Relaxed structures from a DFT study of a free-standing (101) film of 6 cation layers cut from tetragonal (P42/nmc) HfO2; indexed on a 3.6 × 3.6 × 5.2 Å cell, bare, doped with 1 Nb for Hf and 1 N for O per 45 Å² cell

They can include metastable forms, forms that only their symmetry keeps from distorting, and reference structures, such as a clean host or a free molecule. Many lattices were held, and may come from another functional. Learned potentials proposed many of the starting structures, and made any amorphous part.

A film (23 Hf, 1 N, 1 Nb and 47 O atoms), relaxed in r2SCAN+rVV10:
72
Lattice="7.1306 0 0 3.5653 6.2695 0 0 0 31" pbc="T T F"
O 6.625 5.957 7.005
O 7.148 0.289 7.1
O 2.017 3.472 7.223
O 5.372 3.447 7.632
Hf 1.927 1.097 7.883
Hf 7.385 4.359 7.963
Hf 3.602 4.606 8.012
Hf 5.694 1.429 8.215
O 8.937 5.684 8.674
O 3.654 1.627 8.802
O 7.465 2.305 8.771
O 4.916 5.874 9.157
O 3.137 3.972 9.903
O 7.14 4.538 9.981
O 5.682 1.427 10.284
Hf 9.055 5.503 10.833
O 1.848 1.559 10.941
Hf 3.817 2.309 10.914
Hf 7.278 2.654 11.016
Hf 5.599 5.719 11.113
O 5.381 3.694 11.59
O 3.895 0.28 11.662
O 3.623 5.878 11.789
O 8.484 3.965 12.079
O 6.687 1.987 12.873
O 3.573 2.547 12.95
O 5.656 5.73 13.258
Hf 5.466 3.532 13.773
Hf 0.246 0.337 13.894
O 8.956 5.864 13.9
Hf 3.679 0.669 13.992
Hf 9.148 3.751 14.07
O 1.794 1.734 14.569
O 3.871 4.568 14.621
O 7.168 3.918 14.735
O 4.91 1.994 15.039
O 3.101 0.025 15.847
O 7.129 0.562 15.921
O 9.199 3.773 16.216
Hf 1.877 1.564 16.756
O 5.373 3.903 16.867
Hf 7.357 4.636 16.855
Hf 5.563 1.787 17.015
Hf 3.662 4.966 16.961
O 8.897 6.044 17.525
O 7.405 2.603 17.559
O 3.592 1.974 17.681
O 1.325 0.02 18.023
O 3.076 4.356 18.826
O 7.127 4.86 18.89
O 5.632 1.786 19.181
Hf 8.978 5.889 19.692
O 1.764 1.939 19.797
Hf 3.773 2.678 19.801
Hf 7.184 2.996 19.954
Hf 5.558 6.075 20.008
O 3.812 0.637 20.494
O 5.319 4.076 20.5
O 7.129 0.02 20.708
O 8.411 4.362 20.992
O 6.635 2.389 21.829
N 3.47 2.902 21.832
O 5.622 6.091 22.182
Hf 7.299 0.632 22.699
O 5.218 0.06 22.794
Hf 5.345 3.915 22.777
Nb 3.55 1.365 22.86
Hf 8.901 4.175 22.933
O 1.708 1.943 23.536
O 3.653 4.976 23.519
O 7.078 4.281 23.686
O 4.684 2.33 23.995

A film (23 Hf, 1 N, 1 Nb and 47 O atoms), relaxed in r2SCAN+rVV10:
72
Lattice="7.1306 0 0 3.5653 6.2695 0 0 0 30.4" pbc="T T F"
O 3.58 0.265 6.997
O 7.15 0.264 6.995
O 5.365 3.691 7.18
O 8.929 3.688 7.183
Hf 3.582 4.638 7.815
Hf 7.147 4.637 7.814
Hf 1.798 1.416 7.914
Hf 5.363 1.416 7.91
O 3.584 2.317 8.49
O 7.143 2.315 8.491
O 5.363 5.804 8.72
O 8.931 5.807 8.715
O 3.577 4.438 9.881
O 7.152 4.438 9.88
O 5.363 1.647 10.118
O 1.799 1.655 10.113
Hf 3.583 2.549 10.71
Hf 7.144 2.549 10.71
Hf 5.364 5.646 10.77
Hf 8.929 5.651 10.767
O 3.578 0.259 11.348
O 7.15 0.26 11.346
O 5.365 3.762 11.598
O 8.928 3.756 11.598
O 3.596 2.364 12.794
O 7.133 2.363 12.795
O 5.364 5.877 13.082
O 8.93 5.887 13.064
Hf 3.582 0.492 13.655
Hf 7.146 0.492 13.655
Hf 5.365 3.597 13.685
Hf 8.93 3.604 13.662
O 3.57 4.468 14.264
O 7.159 4.468 14.263
O 1.8 1.737 14.52
O 5.364 1.721 14.55
O 3.567 0.322 15.721
O 7.162 0.323 15.72
O 8.93 3.823 16.008
O 5.365 3.857 15.97
Hf 5.365 1.549 16.624
Hf 1.799 1.578 16.59
Hf 3.577 4.712 16.569
Hf 7.152 4.712 16.569
O 3.6 2.437 17.2
O 7.129 2.438 17.2
O 5.364 5.929 17.419
O 8.931 5.961 17.464
O 3.554 4.571 18.646
O 7.178 4.573 18.645
O 1.799 1.756 18.85
O 5.365 1.752 19.013
Hf 5.365 5.791 19.438
Hf 3.549 2.691 19.522
Hf 7.178 2.693 19.524
Hf 8.93 5.728 19.597
O 3.477 0.34 20.259
O 7.253 0.336 20.261
O 5.369 4.003 20.387
N 8.929 3.791 20.471
O 3.813 2.469 21.552
O 6.918 2.465 21.555
O 8.929 6.043 21.734
O 5.367 5.869 22.288
Hf 3.633 0.643 22.403
Hf 7.099 0.636 22.402
Hf 5.367 3.671 22.423
Nb 8.93 3.72 22.411
O 1.802 1.935 23.12
O 3.409 4.522 23.101
O 7.321 4.517 23.104
O 5.362 1.674 23.405

A film (23 Hf, 1 N, 1 Nb and 47 O atoms), relaxed in r2SCAN+rVV10:
72
Lattice="7.1306 0 0 3.5653 6.2695 0 0 0 30.8" pbc="T T F"
O 7.656 5.951 6.991
O 7.134 0.284 7.083
O 5.134 3.465 7.206
O 8.909 3.442 7.618
Hf 5.224 1.092 7.867
Hf 6.896 4.353 7.947
Hf 3.549 4.6 7.996
Hf 1.456 1.423 8.198
O 5.343 5.677 8.658
O 3.496 1.622 8.785
O 6.816 2.299 8.755
O 9.366 5.866 9.139
O 4.014 3.966 9.888
O 7.142 4.532 9.966
O 1.468 1.42 10.268
Hf 5.225 5.496 10.817
O 5.302 1.551 10.92
Hf 3.332 2.302 10.896
Hf 7.002 2.647 11.002
Hf 8.682 5.711 11.096
O 3.255 0.273 11.645
O 8.9 3.686 11.574
O 3.526 5.872 11.774
O 5.796 3.957 12.063
O 7.592 1.979 12.859
O 3.578 2.538 12.932
O 8.623 5.721 13.24
Hf 8.812 3.525 13.756
Hf 6.903 0.326 13.883
O 5.325 5.854 13.883
Hf 3.47 0.661 13.971
Hf 5.127 3.741 14.055
O 5.355 1.723 14.553
O 3.277 4.559 14.598
O 7.109 3.909 14.722
O 2.239 1.985 15.019
O 4.045 0.016 15.829
O 7.15 0.549 15.914
O 5.075 3.762 16.198
Hf 5.265 1.548 16.739
O 8.902 3.888 16.844
Hf 6.918 4.626 16.831
Hf 1.578 1.775 16.989
Hf 3.485 4.949 16.972
O 6.862 2.596 17.546
O 5.395 6.031 17.507
O 3.554 1.966 17.672
O 5.807 0.008 18.013
O 4.068 4.332 18.816
O 7.166 4.837 18.882
O 1.504 1.787 19.135
Hf 5.328 5.894 19.678
O 5.396 1.917 19.796
Hf 3.372 2.626 19.789
Hf 7.091 2.98 19.909
Hf 8.701 6.056 20.006
N 3.314 0.634 20.6
O 8.954 4.038 20.551
O 3.603 6.26 20.717
O 5.852 4.312 20.998
O 7.718 2.311 21.766
O 3.715 2.942 21.789
O 8.7 6.012 22.207
Hf 3.57 1.067 22.649
Hf 6.996 0.587 22.682
Nb 8.884 3.794 22.757
Hf 5.277 4.027 22.879
O 5.432 6.199 23.002
O 5.478 1.955 23.399
O 3.409 4.842 23.44
O 7.264 4.219 23.561
O 2.32 2.403 23.809

A film (23 Hf, 1 N, 1 Nb and 47 O atoms), relaxed in r2SCAN+rVV10:
72
Lattice="7.1306 0 0 3.5653 6.2695 0 0 0 30.5" pbc="T T F"
O 3.556 0.241 6.998
O 7.129 0.239 6.997
O 5.347 3.657 7.187
O 8.913 3.671 7.177
Hf 3.562 4.613 7.815
Hf 7.131 4.612 7.816
Hf 1.785 1.382 7.908
Hf 5.35 1.403 7.917
O 3.558 2.292 8.493
O 7.138 2.291 8.492
O 5.344 5.78 8.719
O 8.909 5.781 8.715
O 3.569 4.415 9.881
O 7.122 4.413 9.881
O 1.783 1.614 10.125
O 5.348 1.636 10.108
Hf 3.561 2.525 10.711
Hf 7.136 2.524 10.714
Hf 5.347 5.632 10.774
Hf 8.914 5.62 10.76
O 3.578 0.234 11.35
O 7.117 0.235 11.351
O 5.347 3.728 11.598
O 8.912 3.741 11.592
O 3.529 2.337 12.794
O 7.165 2.337 12.796
O 8.912 5.833 13.09
O 5.349 5.884 13.055
Hf 3.575 0.466 13.654
Hf 7.12 0.461 13.665
Hf 5.348 3.577 13.654
Hf 8.914 3.588 13.682
O 3.595 4.449 14.247
O 7.102 4.448 14.26
O 5.347 1.721 14.499
O 1.782 1.687 14.56
O 3.67 0.287 15.73
O 7.023 0.281 15.737
O 8.915 3.908 15.948
O 5.35 3.768 16.017
Hf 1.793 1.531 16.59
Hf 5.344 1.545 16.598
Hf 3.589 4.668 16.596
Hf 7.111 4.679 16.576
O 7.192 2.427 17.148
O 3.51 2.423 17.153
O 5.355 5.95 17.391
O 8.904 5.91 17.603
O 3.725 4.5 18.63
O 6.973 4.511 18.646
O 5.349 1.928 18.764
O 1.783 1.702 18.972
Hf 7.131 2.634 19.427
Hf 3.573 2.631 19.53
Hf 5.346 5.745 19.531
Nb 8.899 5.761 19.569
O 7 0.397 20.029
N 3.744 0.339 20.13
O 8.927 3.952 20.244
O 5.239 3.842 20.492
O 7.248 2.542 21.455
O 3.29 2.433 21.587
O 5.307 6.132 21.713
O 9.056 5.826 21.889
Hf 3.716 0.472 22.247
Hf 7.194 0.805 22.448
Hf 5.3 3.73 22.499
Hf 8.932 3.658 22.462
O 7.057 4.693 23.037
O 5.317 1.767 23.11
O 3.605 4.484 23.228
O 1.398 1.919 23.503

A film (23 Hf, 1 N, 1 Nb and 47 O atoms), relaxed in r2SCAN+rVV10:
72
Lattice="7.1306 0 0 3.5653 6.2695 0 0 0 30.9" pbc="T T F"
O 7.749 5.981 6.991
O 5.385 3.97 7.241
O 8.82 3.388 7.409
O 0.124 0.09 7.453
Hf 3.557 4.212 7.971
Hf 5.351 0.876 8.102
O 3.644 2.056 8.121
Hf 7.117 4.463 8.09
Hf 1.63 1.435 8.212
O 6.904 2.265 8.755
O 9.032 5.391 9.118
O 5.882 5.946 9.117
O 4.07 3.978 9.923
O 1.803 2.028 10.228
O 5.113 1.388 10.345
O 7.2 4.258 10.448
Hf 6.946 2.25 10.894
Hf 5.317 5.321 10.96
O 7.16 0.113 11.105
Hf 8.728 5.623 11.115
Hf 3.524 2.429 11.207
O 3.32 0.268 11.731
O 5.374 3.428 12.01
O 2.315 3.962 12.092
O 7.626 2.023 12.881
O 5.347 0.059 13.217
O 5.104 5.699 13.332
O 3.609 2.265 13.387
Hf 3.378 0.252 13.887
Hf 8.848 3.348 13.949
Hf 5.147 3.668 14.048
O 7.133 4.407 14.039
Hf 7.066 0.469 14.137
O 3.318 4.533 14.695
O 1.806 1.472 14.976
O 5.852 2.009 15.042
O 4.024 0.049 15.869
O 5.348 4.358 16.188
O 7.143 0.294 16.313
O 8.643 3.751 16.296
Hf 5.279 1.387 16.897
Hf 3.372 4.556 16.861
Hf 1.582 1.689 16.985
O 3.554 2.434 16.959
Hf 7.049 4.789 17.14
O 6.895 2.552 17.669
O 2.194 0.039 18.024
O 8.929 5.798 17.962
O 4.007 4.264 18.857
O 1.837 2.528 19.128
O 5.031 1.831 19.244
O 7.129 4.62 19.313
Hf 6.89 2.619 19.809
O 7.103 0.519 19.93
Hf 5.23 5.665 19.927
Hf 8.665 6.039 20.005
Nb 3.422 2.748 20.123
N 3.234 0.714 20.583
O 5.36 3.76 20.931
O 9.411 4.326 20.978
O 7.584 2.456 21.738
O 5.324 0.378 22.12
O 3.58 2.664 22.206
O 5.017 5.996 22.164
Hf 3.264 0.636 22.635
Hf 8.907 3.75 22.897
Hf 7.039 0.985 23.036
Hf 5.129 3.974 22.964
O 7.132 4.863 23.243
O 3.362 4.808 23.724
O 1.79 1.809 23.779
O 5.872 2.365 23.909

A film (23 Hf, 1 N, 1 Nb and 47 O atoms), relaxed in r2SCAN+rVV10:
72
Lattice="7.1306 0 0 3.5653 6.2695 0 0 0 30.9" pbc="T T F"
O 4.128 5.95 6.986
O 3.606 0.281 7.082
O 8.738 3.465 7.203
O 5.382 3.44 7.613
Hf 1.696 1.089 7.864
Hf 3.369 4.352 7.944
Hf 7.153 4.598 7.993
Hf 5.059 1.421 8.196
O 8.946 5.675 8.656
O 7.1 1.621 8.783
O 3.289 2.298 8.752
O 5.836 5.864 9.137
O 7.618 3.964 9.885
O 3.613 4.531 9.963
O 5.072 1.417 10.265
Hf 8.829 5.493 10.816
O 1.775 1.549 10.92
Hf 6.936 2.301 10.895
Hf 3.475 2.646 10.998
Hf 5.153 5.708 11.094
O 6.859 0.272 11.644
O 5.373 3.683 11.569
O 7.128 5.869 11.771
O 2.27 3.953 12.061
O 4.068 1.976 12.854
O 7.177 2.539 12.933
O 5.096 5.715 13.239
Hf 5.286 3.52 13.756
Hf 3.375 0.324 13.874
O 8.925 5.851 13.874
Hf 7.07 0.66 13.966
Hf 8.736 3.74 14.058
O 1.829 1.717 14.541
O 6.88 4.556 14.61
O 3.586 3.906 14.718
O 5.834 1.976 15.023
O 0.507 0.017 15.823
O 3.619 0.548 15.908
O 8.7 3.766 16.195
Hf 1.74 1.538 16.734
O 5.371 3.875 16.841
Hf 3.4 4.629 16.839
Hf 5.179 1.768 17
Hf 7.084 4.953 16.95
O 8.99 6.037 17.515
O 3.338 2.58 17.579
O 7.156 1.986 17.658
N 5.807 6.244 18.088
O 7.758 4.305 18.792
O 3.582 4.831 18.887
O 5.147 1.76 19.187
Hf 7.001 2.673 19.742
Hf 8.905 5.858 19.686
O 1.856 1.904 19.879
Hf 3.567 2.979 19.916
Nb 5.224 6.043 19.863
O 7.017 0.594 20.43
O 5.463 4.12 20.373
O 7.129 6.258 20.629
O 9.428 4.299 20.965
O 7.2 2.899 21.748
O 4.165 2.387 21.766
O 5.142 6.031 22.159
O 5.455 0.011 22.626
Hf 3.419 0.607 22.63
Hf 7.166 1.159 22.766
Hf 5.37 3.851 22.82
Hf 8.945 4.098 22.909
O 1.942 1.984 23.383
O 7.097 4.938 23.474
O 3.622 4.358 23.661
O 6.019 2.325 23.914

A film (23 Hf, 1 N, 1 Nb and 47 O atoms), relaxed in r2SCAN+rVV10:
72
Lattice="7.1306 0 0 3.5653 6.2695 0 0 0 30.3" pbc="T T F"
O 7.098 0.293 7.004
O 3.566 0.276 7.096
O 5.388 3.687 7.219
O 8.885 3.692 7.215
Hf 7.135 4.627 7.842
Hf 5.371 1.417 7.941
Hf 3.571 4.656 7.885
Hf 1.806 1.427 7.962
O 3.573 2.395 8.468
O 7.15 2.289 8.601
O 5.261 5.813 8.757
O 8.983 5.79 8.757
O 7.112 4.478 9.879
O 3.573 4.426 10.004
O 5.301 1.635 10.118
O 1.86 1.639 10.158
Hf 3.592 2.539 10.736
Hf 7.14 2.536 10.75
Hf 5.369 5.637 10.837
Hf 8.926 5.647 10.798
O 7.124 0.351 11.264
O 3.603 0.204 11.489
O 5.471 3.705 11.638
O 8.776 3.766 11.653
O 3.532 2.414 12.778
O 7.14 2.26 12.932
N 5.227 5.872 13.11
O 9.061 5.903 13.139
Nb 7.237 0.448 13.66
Hf 3.572 0.504 13.702
Hf 5.338 3.626 13.72
Hf 8.934 3.589 13.717
O 7.157 4.516 14.223
O 3.55 4.368 14.428
O 1.877 1.725 14.581
O 5.157 1.767 14.591
O 7.118 0.344 15.633
O 3.54 0.289 15.819
O 5.398 3.849 16.04
O 8.866 3.814 16.056
Hf 1.794 1.564 16.648
Hf 5.325 1.566 16.616
Hf 3.562 4.711 16.615
Hf 7.138 4.703 16.62
O 3.567 2.478 17.196
O 7.117 2.368 17.256
O 5.227 5.959 17.493
O 9 5.957 17.473
O 3.546 4.539 18.724
O 7.125 4.575 18.664
O 1.802 1.787 18.94
O 5.314 1.769 18.958
Hf 3.56 2.666 19.537
Hf 7.121 2.659 19.516
Hf 5.327 5.764 19.578
Hf 8.917 5.769 19.571
O 3.551 0.366 20.193
O 7.127 0.419 20.158
O 5.367 3.874 20.403
O 8.871 3.875 20.411
O 3.562 2.51 21.574
O 7.116 2.506 21.577
O 5.322 5.988 21.8
O 8.92 5.999 21.79
Hf 3.555 0.606 22.369
Hf 7.12 0.641 22.386
Hf 5.336 3.673 22.473
Hf 8.906 3.676 22.473
O 3.553 4.609 23.118
O 7.124 4.638 23.1
O 1.773 1.776 23.287
O 5.341 1.775 23.296

A film (23 Hf, 1 N, 1 Nb and 47 O atoms), relaxed in r2SCAN+rVV10:
72
Lattice="7.1306 0 0 3.5653 6.2695 0 0 0 30.3" pbc="T T F"
O 7.243 0.271 6.986
O 3.594 0.277 7.085
O 5.402 3.668 7.224
O 8.898 3.7 7.206
Hf 7.161 4.629 7.838
Hf 1.765 1.39 7.934
Hf 3.582 4.655 7.87
Hf 5.317 1.468 7.961
O 3.559 2.39 8.464
O 7.138 2.262 8.605
O 9.023 5.825 8.735
O 5.325 5.786 8.765
O 7.187 4.458 9.868
O 3.583 4.425 9.979
O 5.282 1.658 10.146
O 1.858 1.637 10.154
Hf 3.56 2.56 10.746
Hf 7.143 2.522 10.769
Hf 5.359 5.661 10.808
Hf 8.925 5.651 10.784
O 7.138 0.342 11.205
O 3.583 0.177 11.504
O 5.497 3.769 11.656
O 8.824 3.759 11.658
O 3.594 2.409 12.777
O 7.154 2.247 12.955
O 5.234 5.945 13.119
O 9.059 5.934 13.123
Hf 3.584 0.509 13.715
Hf 5.361 3.59 13.725
Hf 8.937 3.594 13.728
Nb 7.143 0.455 13.82
O 7.147 4.553 14.136
O 3.586 4.436 14.336
O 1.972 1.746 14.582
O 5.209 1.74 14.579
N 7.152 0.38 15.682
O 3.589 0.266 15.804
O 5.415 3.86 15.996
O 8.885 3.865 15.996
Hf 1.794 1.539 16.647
Hf 5.378 1.539 16.648
Hf 3.586 4.716 16.612
Hf 7.149 4.706 16.676
O 3.585 2.463 17.192
O 7.152 2.439 17.279
O 5.331 5.939 17.521
O 8.973 5.939 17.523
O 3.587 4.545 18.716
O 7.15 4.571 18.721
O 1.818 1.777 18.955
O 5.355 1.779 18.954
Hf 3.586 2.666 19.535
Hf 7.152 2.657 19.542
Hf 5.364 5.76 19.606
Hf 8.94 5.761 19.606
O 3.587 0.381 20.21
O 7.151 0.405 20.189
O 5.383 3.868 20.429
O 8.919 3.869 20.428
O 3.585 2.51 21.586
O 7.152 2.501 21.599
O 5.36 5.99 21.822
O 8.944 5.99 21.823
Hf 3.588 0.624 22.395
Hf 7.154 0.629 22.406
Hf 5.367 3.673 22.496
Hf 8.936 3.673 22.496
O 3.587 4.612 23.138
O 7.152 4.623 23.127
O 1.81 1.773 23.314
O 5.361 1.774 23.313

A film (23 Hf, 1 N, 1 Nb and 47 O atoms), relaxed in r2SCAN+rVV10:
72
Lattice="7.1306 0 0 3.5653 6.2695 0 0 0 30.3" pbc="T T F"
O 7.143 0.333 7.017
O 3.576 0.328 7.074
O 5.382 3.744 7.225
O 8.902 3.745 7.225
Hf 3.577 4.708 7.864
Hf 7.142 4.691 7.85
Hf 1.793 1.482 7.962
Hf 5.359 1.485 7.963
O 3.576 2.42 8.496
O 7.142 2.337 8.593
O 5.319 5.863 8.758
O 8.964 5.863 8.757
O 7.142 4.512 9.895
O 3.577 4.502 9.951
O 1.845 1.693 10.174
O 5.309 1.694 10.173
Hf 3.577 2.637 10.745
Hf 7.143 2.6 10.798
Hf 5.37 5.71 10.803
Hf 8.915 5.709 10.803
O 7.142 0.359 11.317
O 3.578 0.215 11.524
O 5.419 3.83 11.646
O 8.865 3.83 11.646
O 3.576 2.434 12.775
N 7.143 2.347 12.961
O 5.229 5.959 13.138
O 9.057 5.958 13.139
Nb 7.143 0.618 13.635
Hf 3.578 0.552 13.73
Hf 5.366 3.624 13.728
Hf 8.921 3.623 13.728
O 7.143 4.639 14.201
O 3.578 4.365 14.434
O 1.964 1.755 14.595
O 5.191 1.755 14.594
O 7.143 0.399 15.619
O 3.579 0.334 15.861
O 5.434 3.851 16.026
O 8.852 3.852 16.025
Hf 1.811 1.589 16.646
Hf 5.345 1.589 16.645
Hf 3.578 4.741 16.579
Hf 7.143 4.74 16.626
O 3.578 2.532 17.182
O 7.143 2.39 17.28
O 5.24 5.971 17.473
O 9.047 5.971 17.474
O 3.579 4.566 18.726
O 7.144 4.605 18.662
O 1.833 1.791 18.94
O 5.323 1.792 18.939
Hf 3.578 2.697 19.529
Hf 7.143 2.678 19.512
Hf 5.345 5.784 19.569
Hf 8.941 5.784 19.569
O 7.143 0.452 20.147
O 3.578 0.378 20.197
O 5.401 3.888 20.398
O 8.888 3.888 20.398
O 3.58 2.531 21.566
O 7.145 2.525 21.578
O 5.336 6.006 21.787
O 8.951 6.006 21.787
Hf 3.577 0.618 22.358
Hf 7.143 0.662 22.382
Hf 5.356 3.691 22.467
Hf 8.931 3.691 22.467
O 3.578 4.62 23.119
O 7.143 4.661 23.09
O 1.8 1.789 23.283
O 5.36 1.789 23.283

A film (23 Hf, 1 N, 1 Nb and 47 O atoms), relaxed in r2SCAN+rVV10:
72
Lattice="7.1306 0 0 3.5653 6.2695 0 0 0 30.9" pbc="T T F"
O 7.728 5.984 7.023
O 5.362 3.976 7.264
O 8.797 3.391 7.433
O 0.1 0.092 7.485
Hf 3.534 4.218 7.993
Hf 5.327 0.878 8.139
Hf 7.093 4.465 8.117
Hf 1.605 1.44 8.235
O 3.62 2.059 8.159
O 6.88 2.269 8.779
O 5.86 5.949 9.143
O 9.011 5.393 9.156
O 4.051 3.988 9.938
O 1.771 2.019 10.253
O 5.099 1.386 10.372
O 7.175 4.259 10.478
Hf 6.92 2.257 10.926
Hf 5.297 5.331 10.984
O 7.132 0.107 11.196
Hf 3.501 2.433 11.218
Hf 8.701 5.616 11.157
O 3.302 0.275 11.757
O 5.326 3.446 12.026
O 2.319 3.962 12.111
O 7.602 2.054 12.896
O 5.269 0.114 13.244
O 3.588 2.206 13.409
O 5.171 5.77 13.368
Nb 3.363 0.265 13.941
O 7.149 4.475 13.919
Hf 8.849 3.337 13.986
Hf 5.176 3.682 14.076
Hf 7.047 0.495 14.152
O 3.331 4.565 14.603
O 1.818 1.448 14.966
O 5.868 2.038 15.017
O 4.019 0.051 15.726
O 5.355 4.464 16.083
O 8.661 3.782 16.175
O 7.128 0.303 16.284
Hf 3.386 4.563 16.818
O 3.57 2.46 16.914
Hf 5.315 1.409 16.953
Hf 1.548 1.725 17.036
Hf 7.048 4.719 17.17
N 6.852 2.628 17.615
O 8.908 5.754 17.905
O 2.246 0.031 17.996
O 4.028 4.338 18.79
O 1.793 2.422 19.095
O 5.016 1.734 19.223
O 7.146 4.647 19.351
Hf 6.899 2.592 19.721
O 7.092 0.479 19.942
Hf 5.228 5.657 19.88
Hf 8.686 6.002 19.992
Hf 3.462 2.805 20.088
O 3.247 0.623 20.617
O 5.356 3.765 20.896
O 9.4 4.345 20.994
O 7.62 2.439 21.721
O 5.288 0.416 22.077
O 5.045 5.994 22.116
O 3.578 2.619 22.234
Hf 3.247 0.603 22.685
Hf 8.909 3.699 22.88
Hf 5.122 3.948 22.925
Hf 7.027 0.96 22.984
O 7.142 4.86 23.257
O 3.366 4.826 23.67
O 1.797 1.739 23.795
O 5.895 2.355 23.877
